Relaxed point defects in Al2MgO4 (R3m)

Each is one defect in a periodic cell, named by the atoms that it adds and removes. Nearby atoms may have rearranged, and its site needn't be the most stable one. Unless it was free, the lattice is the bulk crystal's, which may come from another functional.

Br in place of one O atom (Al32BrMg16O63, charge +1), loosely relaxed in r2SCAN:
112
Lattice="-5.7098 9.8897 0 -11.4197 0 0 0 6.5931 9.3666" pbc="T T T"
Al -10.029 2.485 0.023
Al -7.094 2.467 0.042
Al -4.275 2.477 0.023
Al -5.694 4.94 0.028
Al -11.435 4.951 0.005
Al -15.652 7.425 0.002
Al -10.107 7.498 0.092
Al -7.015 7.504 0.113
O -11.435 3.297 0.996
O -5.69 3.295 1.049
O -12.757 5.854 0.965
O -10.151 5.877 1.012
O -11.484 8.175 1.006
O -8.561 8.222 0.959
O -14.286 8.268 0.979
O -1.468 0.839 1.13
O -9.947 0.868 1.128
O -7.353 0.911 1.114
O -4.07 0.885 1.129
O -8.603 3.089 1.128
O -2.814 3.076 1.123
O -6.938 5.936 1.169
O -4.436 5.931 1.151
O -5.682 8.236 1.174
Mg -2.856 4.938 1.733
Mg -8.572 4.964 1.713
Mg -11.434 9.944 1.772
Al -5.7 9.93 1.757
Al -2.855 1.66 2.348
Al -8.558 1.664 2.36
Mg -11.453 6.614 2.364
Al -5.69 6.592 2.39
Mg -11.407 3.325 2.946
Mg -8.568 8.244 2.934
Mg -14.277 8.253 2.938
Mg -5.716 3.318 2.96
O -5.727 9.903 3.541
O -8.565 10.085 3.523
O -7.299 12.297 3.528
O -5.71 5.134 3.593
O -6.983 7.333 3.578
O -4.454 7.341 3.566
O -14.263 10.089 3.556
O -15.533 12.27 3.553
O -12.992 12.272 3.587
O -9.843 12.296 3.565
O -8.537 4.913 3.702
O -2.889 4.965 3.707
O -11.421 5.083 3.692
O -12.747 7.393 3.704
O -10.079 7.383 3.73
O -11.402 9.931 3.747
Al -9.972 10.747 4.642
Al -7.13 10.748 4.625
Al -2.844 3.309 4.65
Al -12.836 5.806 4.67
Al -10.001 5.752 4.687
Al -7.127 5.759 4.665
Al -4.303 5.81 4.659
Al -11.414 8.246 4.708
Al -5.73 8.248 4.686
Al -15.694 10.733 4.672
Al -12.857 10.732 4.684
Al -14.283 13.169 4.674
O -4.409 9.142 5.639
O -5.715 11.423 5.639
O -8.558 11.541 5.583
O -11.409 6.617 5.719
O -5.727 6.609 5.669
O -7.092 9.178 5.704
O -14.267 11.536 5.666
O -7.176 4.133 5.817
O -9.8 4.172 5.811
O -4.251 4.207 5.792
O -1.627 4.268 5.774
O -8.527 6.305 5.787
O -2.903 6.466 5.78
O -12.649 9.221 5.821
O -11.406 11.509 5.833
O -10.081 9.275 5.882
Mg -8.583 8.078 6.346
Mg -2.853 8.308 6.423
Al -11.405 13.206 6.435
Mg -5.742 13.19 6.444
Al -2.852 5.098 6.944
Mg -5.652 9.891 7.037
Al -14.281 14.81 7.035
Al -11.443 9.9 7.068
Mg -8.539 10.544 7.253
Mg -11.426 6.591 7.632
Mg -5.708 6.59 7.624
Mg -14.273 11.558 7.624
Br -8.535 12.899 8.067
O -11.46 13.232 8.236
O -14.281 13.388 8.244
O -9.811 15.533 8.24
O -13.028 15.588 8.231
O -8.594 8.294 8.345
O -11.439 8.403 8.283
O -12.699 10.622 8.25
O -10.191 10.583 8.274
O -7.301 15.54 8.269
O -15.548 15.591 8.266
O -2.82 8.212 8.398
O -5.677 8.334 8.399
O -6.984 10.596 8.387
O -4.357 10.664 8.399
O -5.665 13.252 8.44
Al -8.561 6.596 9.342
Al -12.841 9.084 9.361
Al -12.881 14.028 9.357
Al -8.568 16.477 9.364

Br in place of one O atom (Al32BrMg16O63, charge -1), loosely relaxed in r2SCAN:
112
Lattice="-5.7098 9.8897 0 -11.4197 0 0 0 6.5931 9.3666" pbc="T T T"
Al -7.131 2.471 0.017
Al -4.313 2.48 0.011
Al -5.713 4.927 0.016
Al -15.678 7.394 0.004
Al -14.25 9.867 0.006
O -11.44 3.346 0.946
O -12.73 5.814 0.931
O -11.406 8.107 0.931
O -14.157 8.164 0.9
O -8.622 8.223 0.946
O -5.7 3.282 1.028
O -10.103 5.826 0.956
O -7.303 0.906 1.13
O -4.098 0.898 1.132
O -9.855 0.963 1.064
O -8.571 3.109 1.131
O -2.836 3.089 1.131
O -6.985 5.857 1.129
O -4.443 5.857 1.128
O -5.765 8.04 1.061
Br -6.907 10.576 1.262
Mg -8.578 4.945 1.756
Mg -2.841 4.971 1.764
Mg -11.441 9.853 1.765
Al -4.959 9.45 2.057
Mg -11.446 6.602 2.33
Al -5.7 6.571 2.36
Al -14.257 11.532 2.362
Al -3.015 1.735 2.454
Mg -11.445 3.282 2.926
Mg -5.758 3.316 2.929
Mg -14.352 8.279 2.915
Mg -8.567 8.264 2.926
O -5.758 5.092 3.604
O -6.987 7.319 3.553
O -8.631 10.106 3.587
O -15.548 12.273 3.554
O -13.006 12.319 3.605
O -9.914 12.31 3.638
O -7.363 12.303 3.588
O -8.569 4.942 3.724
O -2.898 4.902 3.738
O -11.446 5.06 3.692
O -4.441 7.185 3.652
O -12.782 7.373 3.699
O -10.11 7.374 3.692
O -11.41 9.939 3.738
O -5.765 9.918 3.693
O -14.161 10.133 3.652
Al -8.598 3.293 4.672
Al -4.325 5.738 4.708
Al -10.024 5.782 4.695
Al -7.156 5.791 4.671
Al -1.447 5.78 4.696
Al -11.444 8.243 4.696
Al -5.703 8.23 4.69
Al -9.991 10.71 4.71
Al -7.146 10.713 4.701
Al -4.275 10.705 4.691
Al -12.847 10.757 4.708
Al -8.566 13.178 4.709
O -11.443 6.601 5.722
O -5.756 6.568 5.682
O -7.049 9.114 5.686
O -4.384 9.118 5.69
O -5.714 11.427 5.688
O -8.589 11.546 5.682
O -14.281 11.581 5.682
O -4.251 4.132 5.832
O -9.81 4.212 5.805
O -7.199 4.15 5.822
O -1.64 4.188 5.82
O -8.556 6.381 5.805
O -2.91 6.355 5.832
O -12.674 9.223 5.832
O -10.161 9.207 5.82
O -11.419 11.497 5.832
Mg -8.579 8.229 6.427
Mg -2.842 8.227 6.396
Al -11.446 13.195 6.414
Mg -5.712 13.195 6.426
Al -8.594 4.956 7.037
Al -11.405 9.898 7.026
Mg -5.714 9.884 7.028
Al -8.57 14.808 7.026
Mg -5.758 6.614 7.603
Mg -8.543 11.518 7.63
Mg -14.325 11.556 7.603
Mg -11.444 6.601 7.663
O -11.441 8.463 8.233
O -10.153 10.627 8.229
O -12.694 10.683 8.183
O -11.418 13.179 8.196
O -14.293 13.371 8.196
O -8.576 13.357 8.228
O -9.893 15.532 8.184
O -13.023 15.571 8.198
O -7.345 15.554 8.233
O -15.565 15.572 8.279
O -8.562 8.237 8.383
O -2.846 8.228 8.399
O -5.703 8.346 8.385
O -7.03 10.642 8.382
O -4.378 10.639 8.386
O -5.712 13.171 8.381
Al -12.874 9.237 9.25
Al -3.02 6.52 9.25
Al -11.403 11.549 9.343
Al -12.834 13.995 9.304
Al -9.999 13.979 9.343
Al -9.985 9.089 9.354
Al -7.159 13.98 9.353

Br in place of one O atom (Al32BrMg16O63, atomic moments summing to 0.5 μB), loosely relaxed in r2SCAN:
112
Lattice="-5.7098 9.8897 0 -11.4197 0 0 0 6.5931 9.3666" pbc="T T T"
Al -7.126 2.476 0.011
Al -4.308 2.485 0.004
Al -5.709 4.931 0.011
O -11.431 3.343 0.945
O -12.731 5.828 0.939
O -11.413 8.111 0.939
O -14.217 8.207 0.933
O -8.611 8.227 0.945
O -5.701 3.29 1.025
O -10.101 5.831 0.954
O -9.827 0.894 1.106
O -7.294 0.91 1.123
O -4.087 0.904 1.126
O -8.583 3.103 1.125
O -2.828 3.088 1.125
O -6.978 5.881 1.124
O -4.437 5.86 1.122
O -5.688 8.061 1.105
Br -6.922 10.589 1.253
Mg -8.575 4.951 1.745
Mg -2.836 4.961 1.754
Mg -11.424 9.864 1.755
Al -4.981 9.468 2.037
Mg -11.423 6.595 2.335
Al -8.527 1.664 2.355
Al -3.01 1.738 2.448
Al -5.705 6.551 2.355
Mg -11.436 3.283 2.924
Mg -5.749 3.318 2.932
Mg -14.283 8.243 2.935
Mg -8.56 8.264 2.924
O -6.974 7.321 3.549
O -15.538 12.269 3.548
O -5.731 5.106 3.595
O -4.443 7.249 3.6
O -14.212 10.109 3.598
O -8.621 10.108 3.581
O -12.999 12.298 3.595
O -9.906 12.312 3.633
O -7.355 12.302 3.582
O -8.547 4.934 3.719
O -2.891 4.918 3.728
O -11.427 5.054 3.696
O -12.754 7.362 3.7
O -10.09 7.369 3.696
O -11.416 9.933 3.729
O -5.691 9.878 3.658
Al -8.585 3.289 4.668
Al -10.007 5.777 4.696
Al -7.142 5.789 4.668
Al -4.304 5.761 4.688
Al -1.426 5.774 4.699
Al -11.424 8.236 4.698
Al -5.705 8.226 4.705
Al -15.688 10.716 4.703
Al -12.854 10.735 4.687
Al -9.99 10.715 4.707
Al -7.143 10.717 4.682
Al -8.565 13.184 4.707
O -11.424 6.595 5.723
O -5.73 6.578 5.667
O -7.041 9.124 5.663
O -4.378 9.12 5.687
O -5.712 11.425 5.664
O -8.581 11.548 5.675
O -14.273 11.562 5.667
O -7.186 4.148 5.818
O -4.245 4.138 5.825
O -9.792 4.201 5.808
O -1.633 4.193 5.814
O -8.535 6.38 5.809
O -2.902 6.367 5.819
O -12.675 9.219 5.818
O -10.16 9.208 5.813
O -11.417 11.494 5.824
Mg -8.575 8.238 6.418
Mg -2.838 8.23 6.406
Al -11.433 13.192 6.413
Mg -5.711 13.196 6.419
Al -8.581 4.954 7.035
Al -11.403 9.905 7.02
Mg -5.713 9.89 7.024
Al -8.57 14.81 7.019
Mg -5.748 6.611 7.598
Mg -8.545 11.525 7.625
Mg -14.312 11.56 7.598
Mg -11.435 6.602 7.658
O -11.431 8.462 8.235
O -10.15 10.625 8.228
O -12.689 10.683 8.182
O -11.416 13.183 8.198
O -14.282 13.376 8.213
O -8.567 13.365 8.227
O -9.886 15.536 8.182
O -13.017 15.568 8.214
O -7.335 15.557 8.235
O -15.556 15.573 8.278
O -8.572 8.236 8.385
O -2.837 8.23 8.4
O -5.703 8.351 8.377
O -7.029 10.649 8.381
O -4.376 10.65 8.377
O -5.71 13.194 8.385
Al -3.015 6.524 9.248
Al -12.869 9.238 9.247
Al -8.52 6.585 9.345
Al -11.4 11.556 9.337
Al -15.674 13.974 9.345
Al -12.841 14.006 9.325
Al -9.999 13.983 9.337
Al -9.99 9.085 9.354
Al -7.154 13.998 9.353

Br in place of one O atom (Al32BrMg16O63, charge +1), loosely relaxed in HSE06:
112
Lattice="-5.7098 9.8897 0 -11.4197 0 0 0 6.5931 9.3666" pbc="T T T"
Al -7.131 2.484 0.007
Al -4.318 2.492 0.001
Al -5.718 4.933 0.007
O -11.439 3.345 0.942
O -10.105 5.834 0.948
O -8.617 8.232 0.942
O -5.717 3.3 1.027
O -12.746 5.848 0.958
O -11.439 8.113 0.958
O -14.352 8.285 1.037
O -9.819 0.838 1.145
O -7.303 0.919 1.114
O -4.091 0.909 1.123
O -8.611 3.096 1.118
O -2.834 3.086 1.123
O -6.987 5.908 1.118
O -4.448 5.864 1.114
O -5.635 8.084 1.145
Br -6.913 10.585 1.259
Mg -8.58 4.953 1.741
Mg -2.852 4.951 1.745
Mg -11.425 9.882 1.746
Al -4.972 9.463 2.017
Al -8.533 1.671 2.341
Mg -11.386 6.572 2.347
Al -5.714 6.554 2.341
Al -3.024 1.744 2.445
Mg -11.438 3.272 2.923
Mg -5.764 3.327 2.939
Mg -8.554 8.267 2.923
Mg -14.136 8.161 2.989
O -6.965 7.322 3.544
O -4.431 7.376 3.503
O -14.313 10.038 3.503
O -15.535 12.259 3.544
O -5.696 5.138 3.585
O -5.615 9.834 3.607
O -8.627 10.114 3.578
O -13.008 12.252 3.585
O -9.917 12.318 3.63
O -7.366 12.302 3.579
O -8.522 4.919 3.722
O -2.884 4.943 3.723
O -11.398 5.029 3.713
O -12.674 7.317 3.732
O -10.055 7.355 3.714
O -11.433 9.915 3.723
Al -12.809 5.748 4.72
Al -9.986 5.765 4.707
Al -7.129 5.791 4.666
Al -4.282 5.794 4.666
Al -11.383 8.218 4.72
Al -5.71 8.241 4.698
Al -12.869 10.7 4.666
Al -10.006 10.723 4.705
Al -7.176 10.736 4.685
Al -4.282 10.713 4.698
Al -14.29 13.167 4.666
Al -8.58 13.193 4.705
O -5.698 6.599 5.639
O -7.045 9.138 5.631
O -5.728 11.421 5.632
O -14.274 11.524 5.639
O -11.393 6.577 5.743
O -4.384 9.124 5.683
O -8.595 11.555 5.673
O -7.174 4.141 5.82
O -9.772 4.18 5.822
O -4.247 4.151 5.819
O -1.642 4.194 5.815
O -8.507 6.372 5.822
O -2.896 6.38 5.802
O -12.683 9.207 5.802
O -10.162 9.214 5.816
O -11.429 11.492 5.819
Mg -8.576 8.242 6.41
Mg -2.85 8.238 6.42
Al -11.424 13.189 6.416
Mg -5.717 13.194 6.411
Al -11.415 9.915 7.015
Mg -5.72 9.895 7.019
Al -14.288 14.841 7.045
Al -8.585 14.818 7.015
Mg -5.762 6.613 7.588
Mg -8.561 11.535 7.623
Mg -14.319 11.572 7.588
Mg -11.441 6.604 7.667
O -11.438 8.468 8.239
O -10.165 10.636 8.222
O -12.702 10.689 8.184
O -11.429 13.191 8.202
O -8.585 13.374 8.222
O -9.899 15.544 8.184
O -7.344 15.56 8.24
O -14.283 13.39 8.257
O -15.558 15.575 8.283
O -13.029 15.562 8.258
O -8.599 8.241 8.39
O -2.842 8.233 8.404
O -5.716 8.356 8.371
O -7.042 10.658 8.379
O -4.386 10.661 8.372
O -5.727 13.216 8.39
Al -3.026 6.531 9.246
Al -12.879 9.243 9.246
Al -8.531 6.605 9.338
Al -10.007 9.112 9.336
Al -11.414 11.568 9.335
Al -10.016 13.989 9.334
Al -7.185 13.999 9.337
Al -4.276 13.975 9.338
Al -12.855 14.014 9.354

Br in place of one O atom (Al32BrMg16O63, atomic moments summing to 0.5 μB), relaxed in HSE06:
112
Lattice="-5.7098 9.8897 0 -11.4197 0 0 0 6.5931 9.3666" pbc="T T T"
Al -7.124 2.476 0.012
Al -4.307 2.485 0.006
Al -5.708 4.93 0.011
O -11.431 3.341 0.944
O -12.731 5.827 0.937
O -11.413 8.11 0.937
O -14.218 8.207 0.937
O -8.61 8.228 0.944
O -5.7 3.29 1.027
O -10.098 5.829 0.952
O -9.829 0.893 1.106
O -7.295 0.909 1.124
O -4.085 0.902 1.126
O -8.584 3.099 1.124
O -2.825 3.084 1.127
O -6.976 5.884 1.124
O -4.435 5.862 1.123
O -5.688 8.065 1.106
Br -6.915 10.586 1.254
Mg -8.572 4.948 1.744
Mg -2.836 4.959 1.755
Mg -11.424 9.864 1.756
Al -4.979 9.467 2.036
Mg -11.422 6.593 2.335
Al -8.528 1.662 2.355
Al -5.704 6.553 2.355
Al -3.013 1.738 2.45
Mg -11.438 3.281 2.924
Mg -5.752 3.32 2.934
Mg -14.272 8.239 2.94
Mg -8.561 8.263 2.924
O -6.973 7.321 3.547
O -15.538 12.267 3.547
O -5.732 5.11 3.595
O -4.439 7.253 3.597
O -14.212 10.107 3.596
O -8.622 10.108 3.581
O -13.002 12.297 3.596
O -9.907 12.312 3.633
O -7.357 12.301 3.581
O -8.549 4.935 3.719
O -2.889 4.918 3.731
O -11.428 5.051 3.697
O -12.748 7.359 3.706
O -10.09 7.37 3.697
O -11.415 9.932 3.732
O -5.692 9.879 3.651
Al -8.587 3.29 4.668
Al -10.01 5.778 4.695
Al -7.143 5.79 4.668
Al -4.304 5.765 4.686
Al -1.423 5.772 4.701
Al -11.421 8.235 4.701
Al -5.705 8.228 4.7
Al -15.689 10.715 4.701
Al -12.856 10.734 4.686
Al -9.991 10.716 4.709
Al -7.145 10.717 4.681
Al -8.566 13.183 4.709
O -11.425 6.596 5.724
O -5.732 6.581 5.664
O -7.04 9.125 5.659
O -4.376 9.119 5.68
O -5.714 11.423 5.659
O -8.582 11.547 5.675
O -14.276 11.562 5.664
O -7.187 4.149 5.817
O -4.248 4.141 5.824
O -9.794 4.203 5.807
O -1.636 4.191 5.816
O -8.537 6.38 5.807
O -2.901 6.364 5.819
O -12.672 9.22 5.819
O -10.158 9.21 5.816
O -11.42 11.498 5.825
Mg -8.572 8.238 6.419
Mg -2.837 8.231 6.403
Al -11.435 13.195 6.412
Mg -5.711 13.193 6.419
Al -8.582 4.954 7.034
Al -11.401 9.906 7.021
Mg -5.711 9.89 7.023
Al -8.57 14.809 7.02
Mg -5.751 6.612 7.596
Mg -8.546 11.527 7.627
Mg -14.312 11.563 7.596
Mg -11.436 6.601 7.656
O -11.431 8.461 8.236
O -10.151 10.625 8.229
O -12.69 10.681 8.184
O -11.417 13.184 8.195
O -14.284 13.379 8.213
O -8.568 13.367 8.228
O -9.886 15.537 8.183
O -13.02 15.569 8.214
O -7.336 15.557 8.237
O -15.557 15.574 8.279
O -8.573 8.236 8.388
O -2.835 8.229 8.4
O -5.701 8.35 8.38
O -7.029 10.65 8.383
O -4.373 10.65 8.38
O -5.71 13.195 8.388
Al -3.016 6.523 9.247
Al -12.868 9.238 9.247
Al -8.522 6.584 9.346
Al -11.399 11.557 9.337
Al -15.674 13.976 9.346
Al -12.843 14.007 9.326
Al -9.999 13.981 9.337
Al -9.99 9.086 9.353
Al -7.155 13.997 9.353

Br in place of one O atom (Al32BrMg16O63, charge -1), relaxed in HSE06:
112
Lattice="-5.7098 9.8897 0 -11.4197 0 0 0 6.5931 9.3666" pbc="T T T"
Al -7.13 2.472 0.016
Al -4.31 2.481 0.012
Al -5.712 4.928 0.016
Al -15.68 7.397 0.005
Al -14.252 9.87 0.005
O -11.44 3.347 0.946
O -12.729 5.815 0.93
O -11.406 8.106 0.931
O -14.158 8.166 0.902
O -8.626 8.222 0.945
O -5.697 3.282 1.029
O -10.103 5.826 0.953
O -7.303 0.905 1.131
O -4.095 0.898 1.132
O -9.854 0.969 1.058
O -8.57 3.11 1.128
O -2.832 3.085 1.132
O -6.984 5.857 1.128
O -4.441 5.861 1.13
O -5.771 8.039 1.056
Br -6.912 10.577 1.26
Mg -8.576 4.945 1.755
Mg -2.84 4.967 1.764
Mg -11.439 9.854 1.764
Al -4.942 9.441 2.062
Mg -11.444 6.6 2.332
Al -5.701 6.573 2.359
Al -14.259 11.532 2.359
Al -3.013 1.732 2.454
Mg -11.447 3.274 2.925
Mg -5.76 3.319 2.931
Mg -14.338 8.27 2.922
Mg -8.565 8.265 2.924
O -5.758 5.096 3.604
O -4.439 7.187 3.65
O -6.985 7.319 3.552
O -14.162 10.131 3.649
O -8.636 10.106 3.588
O -15.546 12.271 3.552
O -13.008 12.318 3.604
O -9.913 12.309 3.637
O -7.367 12.305 3.587
O -8.57 4.942 3.724
O -2.897 4.902 3.74
O -11.446 5.055 3.695
O -12.775 7.369 3.705
O -10.107 7.374 3.695
O -11.41 9.936 3.741
O -5.771 9.922 3.691
Al -8.598 3.291 4.67
Al -4.327 5.738 4.708
Al -10.024 5.781 4.696
Al -7.155 5.792 4.67
Al -1.444 5.778 4.699
Al -11.442 8.241 4.699
Al -5.704 8.233 4.687
Al -9.993 10.711 4.711
Al -7.147 10.713 4.698
Al -4.278 10.705 4.688
Al -12.849 10.758 4.707
Al -8.568 13.178 4.71
O -11.442 6.6 5.725
O -5.757 6.571 5.68
O -7.049 9.116 5.684
O -4.382 9.117 5.682
O -5.715 11.427 5.685
O -8.59 11.546 5.682
O -14.284 11.58 5.679
O -4.257 4.132 5.832
O -9.81 4.212 5.805
O -7.2 4.151 5.821
O -1.643 4.186 5.822
O -8.557 6.381 5.806
O -2.909 6.353 5.832
O -12.672 9.223 5.832
O -10.162 9.21 5.823
O -11.423 11.5 5.832
Mg -8.577 8.231 6.426
Mg -2.841 8.227 6.394
Al -11.451 13.197 6.412
Mg -5.712 13.193 6.426
Al -8.595 4.955 7.038
Al -11.406 9.899 7.027
Mg -5.713 9.885 7.027
Al -8.572 14.808 7.027
Mg -5.759 6.615 7.602
Mg -8.543 11.519 7.632
Mg -14.325 11.559 7.603
Mg -11.445 6.6 7.668
O -11.44 8.464 8.231
O -10.155 10.626 8.23
O -12.696 10.678 8.186
O -11.42 13.179 8.193
O -14.295 13.374 8.197
O -8.577 13.36 8.229
O -9.893 15.534 8.186
O -13.027 15.572 8.198
O -7.348 15.554 8.232
O -15.565 15.572 8.28
O -8.56 8.241 8.381
O -2.843 8.226 8.4
O -5.7 8.347 8.388
O -7.028 10.643 8.384
O -4.375 10.64 8.389
O -5.713 13.171 8.381
Al -3.018 6.52 9.253
Al -12.871 9.231 9.253
Al -11.403 11.549 9.343
Al -12.835 13.996 9.302
Al -10 13.979 9.342
Al -9.984 9.089 9.353
Al -7.16 13.981 9.353
